Relaxed structures from a DFT study of SiHCl3 adsorbed on Ir(111)

They can include metastable forms and reference structures, such as a clean host or a free molecule. Learned potentials proposed many of the starting structures, and made any amorphous part.

A slab (Cl3HIr96Si), relaxed in rev-vdW-DF2 with the first 64 atoms held:
101
Lattice="10.9144 0 0 -5.4572 9.4522 0 0 0 30" pbc="T T F"
Ir 1.364 0.788 6
Ir 4.093 0.788 6
Ir 6.822 0.788 6
Ir 9.55 0.788 6
Ir 0 3.151 6
Ir 2.729 3.151 6
Ir 5.457 3.151 6
Ir 8.186 3.151 6
Ir -1.364 5.514 6
Ir 1.364 5.514 6
Ir 4.093 5.514 6
Ir 6.822 5.514 6
Ir -2.729 7.877 6
Ir 0 7.877 6
Ir 2.729 7.877 6
Ir 5.457 7.877 6
Ir 0 0 8.228
Ir 2.729 0 8.228
Ir 5.457 0 8.228
Ir 8.186 0 8.228
Ir -1.364 2.363 8.228
Ir 1.364 2.363 8.228
Ir 4.093 2.363 8.228
Ir 6.822 2.363 8.228
Ir -2.729 4.726 8.228
Ir 0 4.726 8.228
Ir 2.729 4.726 8.228
Ir 5.457 4.726 8.228
Ir -4.093 7.089 8.228
Ir -1.364 7.089 8.228
Ir 1.364 7.089 8.228
Ir 4.093 7.089 8.228
Ir 0 1.575 10.456
Ir 2.729 1.575 10.456
Ir 5.457 1.575 10.456
Ir 8.186 1.575 10.456
Ir -1.364 3.938 10.456
Ir 1.364 3.938 10.456
Ir 4.093 3.938 10.456
Ir 6.822 3.938 10.456
Ir -2.729 6.301 10.456
Ir 0 6.301 10.456
Ir 2.729 6.301 10.456
Ir 5.457 6.301 10.456
Ir -4.093 8.665 10.456
Ir -1.364 8.665 10.456
Ir 1.364 8.665 10.456
Ir 4.093 8.665 10.456
Ir 1.364 0.788 12.684
Ir 4.093 0.788 12.684
Ir 6.822 0.788 12.684
Ir 9.55 0.788 12.684
Ir 0 3.151 12.684
Ir 2.729 3.151 12.684
Ir 5.457 3.151 12.684
Ir 8.186 3.151 12.684
Ir -1.364 5.514 12.684
Ir 1.364 5.514 12.684
Ir 4.093 5.514 12.684
Ir 6.822 5.514 12.684
Ir -2.729 7.877 12.684
Ir 0 7.877 12.684
Ir 2.729 7.877 12.684
Ir 5.457 7.877 12.684
Ir -1.36 2.361 14.901
Ir 1.368 2.361 14.901
Ir 4.098 2.361 14.907
Ir 6.824 2.361 14.908
Ir -2.724 4.724 14.902
Ir 0.004 4.724 14.899
Ir 2.732 4.724 14.902
Ir 5.461 4.723 14.907
Ir -4.088 7.087 14.901
Ir -1.359 7.086 14.899
Ir 1.368 7.087 14.899
Ir 4.097 7.087 14.901
Ir -5.453 9.45 14.903
Ir -2.724 9.45 14.901
Ir 0.004 9.449 14.902
Ir 2.733 9.45 14.901
Ir 0.013 1.568 17.085
Ir 2.737 1.565 17.083
Ir 5.47 1.563 17.091
Ir 8.204 1.565 17.084
Ir -1.348 3.93 17.082
Ir 1.374 3.93 17.082
Ir 4.103 3.933 17.092
Ir 6.838 3.933 17.091
Ir -2.715 6.298 17.082
Ir 0.013 6.294 17.084
Ir 2.74 6.297 17.082
Ir 5.47 6.299 17.083
Ir -4.08 8.657 17.085
Ir -1.354 8.655 17.082
Ir 1.38 8.654 17.082
Ir 4.106 8.657 17.085
Cl 5.469 1.214 20.413
Cl 3.798 4.109 20.4
Cl 7.141 4.108 20.403
Si 5.469 3.146 21.088
H 5.467 3.152 22.564

A slab (Cl3HIr96Si), relaxed in rev-vdW-DF2 with the first 64 atoms held:
101
Lattice="10.9144 0 0 -5.4572 9.4522 0 0 0 30" pbc="T T F"
Ir 1.364 0.788 6
Ir 4.093 0.788 6
Ir 6.822 0.788 6
Ir 9.55 0.788 6
Ir 0 3.151 6
Ir 2.729 3.151 6
Ir 5.457 3.151 6
Ir 8.186 3.151 6
Ir -1.364 5.514 6
Ir 1.364 5.514 6
Ir 4.093 5.514 6
Ir 6.822 5.514 6
Ir -2.729 7.877 6
Ir 0 7.877 6
Ir 2.729 7.877 6
Ir 5.457 7.877 6
Ir 0 0 8.228
Ir 2.729 0 8.228
Ir 5.457 0 8.228
Ir 8.186 0 8.228
Ir -1.364 2.363 8.228
Ir 1.364 2.363 8.228
Ir 4.093 2.363 8.228
Ir 6.822 2.363 8.228
Ir -2.729 4.726 8.228
Ir 0 4.726 8.228
Ir 2.729 4.726 8.228
Ir 5.457 4.726 8.228
Ir -4.093 7.089 8.228
Ir -1.364 7.089 8.228
Ir 1.364 7.089 8.228
Ir 4.093 7.089 8.228
Ir 0 1.575 10.456
Ir 2.729 1.575 10.456
Ir 5.457 1.575 10.456
Ir 8.186 1.575 10.456
Ir -1.364 3.938 10.456
Ir 1.364 3.938 10.456
Ir 4.093 3.938 10.456
Ir 6.822 3.938 10.456
Ir -2.729 6.301 10.456
Ir 0 6.301 10.456
Ir 2.729 6.301 10.456
Ir 5.457 6.301 10.456
Ir -4.093 8.665 10.456
Ir -1.364 8.665 10.456
Ir 1.364 8.665 10.456
Ir 4.093 8.665 10.456
Ir 1.364 0.788 12.684
Ir 4.093 0.788 12.684
Ir 6.822 0.788 12.684
Ir 9.55 0.788 12.684
Ir 0 3.151 12.684
Ir 2.729 3.151 12.684
Ir 5.457 3.151 12.684
Ir 8.186 3.151 12.684
Ir -1.364 5.514 12.684
Ir 1.364 5.514 12.684
Ir 4.093 5.514 12.684
Ir 6.822 5.514 12.684
Ir -2.729 7.877 12.684
Ir 0 7.877 12.684
Ir 2.729 7.877 12.684
Ir 5.457 7.877 12.684
Ir -1.361 2.361 14.904
Ir 1.368 2.361 14.9
Ir 4.097 2.361 14.903
Ir 6.825 2.361 14.91
Ir -2.725 4.724 14.903
Ir 0.005 4.724 14.9
Ir 2.732 4.724 14.901
Ir 5.461 4.724 14.903
Ir -4.089 7.087 14.902
Ir -1.359 7.086 14.899
Ir 1.369 7.086 14.9
Ir 4.096 7.087 14.9
Ir -5.453 9.45 14.902
Ir -2.725 9.45 14.902
Ir 0.004 9.45 14.903
Ir 2.732 9.451 14.904
Ir 0.017 1.567 17.083
Ir 2.738 1.567 17.083
Ir 5.466 1.565 17.092
Ir 8.203 1.566 17.093
Ir -1.347 3.934 17.082
Ir 1.377 3.931 17.084
Ir 4.102 3.933 17.083
Ir 6.835 3.936 17.091
Ir -2.715 6.298 17.083
Ir 0.013 6.294 17.084
Ir 2.742 6.294 17.084
Ir 5.469 6.297 17.083
Ir -4.08 8.657 17.086
Ir -1.354 8.655 17.083
Ir 1.377 8.652 17.082
Ir 4.108 8.654 17.083
Cl 5.154 1.399 20.4
Cl 8.497 1.394 20.392
Cl 6.829 4.291 20.407
Si 6.828 2.359 21.082
H 6.833 2.353 22.558

A slab (Cl3HIr96Si), relaxed in rev-vdW-DF2 with the first 64 atoms held:
101
Lattice="10.9144 0 0 -5.4572 9.4522 0 0 0 30" pbc="T T F"
Ir 1.364 0.788 6
Ir 4.093 0.788 6
Ir 6.822 0.788 6
Ir 9.55 0.788 6
Ir 0 3.151 6
Ir 2.729 3.151 6
Ir 5.457 3.151 6
Ir 8.186 3.151 6
Ir -1.364 5.514 6
Ir 1.364 5.514 6
Ir 4.093 5.514 6
Ir 6.822 5.514 6
Ir -2.729 7.877 6
Ir 0 7.877 6
Ir 2.729 7.877 6
Ir 5.457 7.877 6
Ir 0 0 8.228
Ir 2.729 0 8.228
Ir 5.457 0 8.228
Ir 8.186 0 8.228
Ir -1.364 2.363 8.228
Ir 1.364 2.363 8.228
Ir 4.093 2.363 8.228
Ir 6.822 2.363 8.228
Ir -2.729 4.726 8.228
Ir 0 4.726 8.228
Ir 2.729 4.726 8.228
Ir 5.457 4.726 8.228
Ir -4.093 7.089 8.228
Ir -1.364 7.089 8.228
Ir 1.364 7.089 8.228
Ir 4.093 7.089 8.228
Ir 0 1.575 10.456
Ir 2.729 1.575 10.456
Ir 5.457 1.575 10.456
Ir 8.186 1.575 10.456
Ir -1.364 3.938 10.456
Ir 1.364 3.938 10.456
Ir 4.093 3.938 10.456
Ir 6.822 3.938 10.456
Ir -2.729 6.301 10.456
Ir 0 6.301 10.456
Ir 2.729 6.301 10.456
Ir 5.457 6.301 10.456
Ir -4.093 8.665 10.456
Ir -1.364 8.665 10.456
Ir 1.364 8.665 10.456
Ir 4.093 8.665 10.456
Ir 1.364 0.788 12.684
Ir 4.093 0.788 12.684
Ir 6.822 0.788 12.684
Ir 9.55 0.788 12.684
Ir 0 3.151 12.684
Ir 2.729 3.151 12.684
Ir 5.457 3.151 12.684
Ir 8.186 3.151 12.684
Ir -1.364 5.514 12.684
Ir 1.364 5.514 12.684
Ir 4.093 5.514 12.684
Ir 6.822 5.514 12.684
Ir -2.729 7.877 12.684
Ir 0 7.877 12.684
Ir 2.729 7.877 12.684
Ir 5.457 7.877 12.684
Ir -1.36 2.361 14.894
Ir 1.371 2.363 14.888
Ir 4.098 2.372 14.907
Ir 6.823 2.37 14.896
Ir 0.008 4.723 14.89
Ir 2.75 4.732 14.943
Ir 5.462 4.735 14.927
Ir 8.182 4.728 14.89
Ir -1.372 7.084 14.895
Ir 1.375 7.083 14.907
Ir 4.103 7.079 14.922
Ir 6.813 7.078 14.91
Ir -2.731 9.439 14.894
Ir 0 9.449 14.885
Ir 2.736 9.445 14.894
Ir 5.46 9.439 14.892
Ir 5.48 1.546 17.065
Ir 0.013 1.571 17.076
Ir 2.727 1.553 17.069
Ir 8.199 1.569 17.076
Ir -1.351 3.927 17.077
Ir 1.346 3.912 17.073
Ir 4.099 3.881 17.131
Ir 6.869 3.9 17.073
Ir -2.669 6.273 17.107
Ir -0.008 6.29 17.068
Ir 2.689 6.315 17.136
Ir -4.081 8.703 17.101
Ir -1.342 8.665 17.07
Ir 1.361 8.68 17.066
Ir 4.09 8.702 17.072
Ir 5.451 6.286 17.259
H -4.038 7.088 18.115
Si 4.734 5.881 19.377
Cl 4.347 3.791 19.716
Cl 2.722 6.569 19.712
Cl 5.759 6.486 21.057

A slab (Cl3HIr96Si), relaxed in rev-vdW-DF2 with the first 64 atoms held:
101
Lattice="10.9144 0 0 -5.4572 9.4522 0 0 0 30" pbc="T T F"
Ir 1.364 0.788 6
Ir 4.093 0.788 6
Ir 6.822 0.788 6
Ir 9.55 0.788 6
Ir 0 3.151 6
Ir 2.729 3.151 6
Ir 5.457 3.151 6
Ir 8.186 3.151 6
Ir -1.364 5.514 6
Ir 1.364 5.514 6
Ir 4.093 5.514 6
Ir 6.822 5.514 6
Ir -2.729 7.877 6
Ir 0 7.877 6
Ir 2.729 7.877 6
Ir 5.457 7.877 6
Ir 0 0 8.228
Ir 2.729 0 8.228
Ir 5.457 0 8.228
Ir 8.186 0 8.228
Ir -1.364 2.363 8.228
Ir 1.364 2.363 8.228
Ir 4.093 2.363 8.228
Ir 6.822 2.363 8.228
Ir -2.729 4.726 8.228
Ir 0 4.726 8.228
Ir 2.729 4.726 8.228
Ir 5.457 4.726 8.228
Ir -4.093 7.089 8.228
Ir -1.364 7.089 8.228
Ir 1.364 7.089 8.228
Ir 4.093 7.089 8.228
Ir 0 1.575 10.456
Ir 2.729 1.575 10.456
Ir 5.457 1.575 10.456
Ir 8.186 1.575 10.456
Ir -1.364 3.938 10.456
Ir 1.364 3.938 10.456
Ir 4.093 3.938 10.456
Ir 6.822 3.938 10.456
Ir -2.729 6.301 10.456
Ir 0 6.301 10.456
Ir 2.729 6.301 10.456
Ir 5.457 6.301 10.456
Ir -4.093 8.665 10.456
Ir -1.364 8.665 10.456
Ir 1.364 8.665 10.456
Ir 4.093 8.665 10.456
Ir 1.364 0.788 12.684
Ir 4.093 0.788 12.684
Ir 6.822 0.788 12.684
Ir 9.55 0.788 12.684
Ir 0 3.151 12.684
Ir 2.729 3.151 12.684
Ir 5.457 3.151 12.684
Ir 8.186 3.151 12.684
Ir -1.364 5.514 12.684
Ir 1.364 5.514 12.684
Ir 4.093 5.514 12.684
Ir 6.822 5.514 12.684
Ir -2.729 7.877 12.684
Ir 0 7.877 12.684
Ir 2.729 7.877 12.684
Ir 5.457 7.877 12.684
Ir -1.359 2.36 14.899
Ir 1.368 2.36 14.9
Ir 4.096 2.361 14.899
Ir 6.826 2.361 14.902
Ir -2.725 4.724 14.902
Ir 0.004 4.724 14.903
Ir 2.732 4.724 14.904
Ir 5.461 4.724 14.902
Ir -4.089 7.087 14.899
Ir -1.36 7.087 14.903
Ir 1.368 7.087 14.911
Ir 4.096 7.087 14.904
Ir 0.004 9.45 14.903
Ir 2.732 9.45 14.903
Ir -5.453 9.45 14.9
Ir -2.725 9.45 14.9
Ir 0.013 1.568 17.084
Ir 2.741 1.568 17.084
Ir 5.469 1.571 17.083
Ir 8.2 1.571 17.083
Ir -1.354 3.928 17.083
Ir 1.377 3.926 17.082
Ir 4.108 3.928 17.083
Ir 6.835 3.931 17.086
Ir -2.719 6.293 17.083
Ir 0.009 6.291 17.092
Ir 2.746 6.292 17.093
Ir 5.474 6.294 17.083
Ir -4.08 8.657 17.084
Ir -1.355 8.659 17.083
Ir 1.377 8.662 17.092
Ir 4.11 8.66 17.082
Cl -0.294 6.129 20.397
Cl 3.049 6.125 20.382
Cl 1.381 9.021 20.404
Si 1.381 7.088 21.077
H 1.389 7.08 22.553
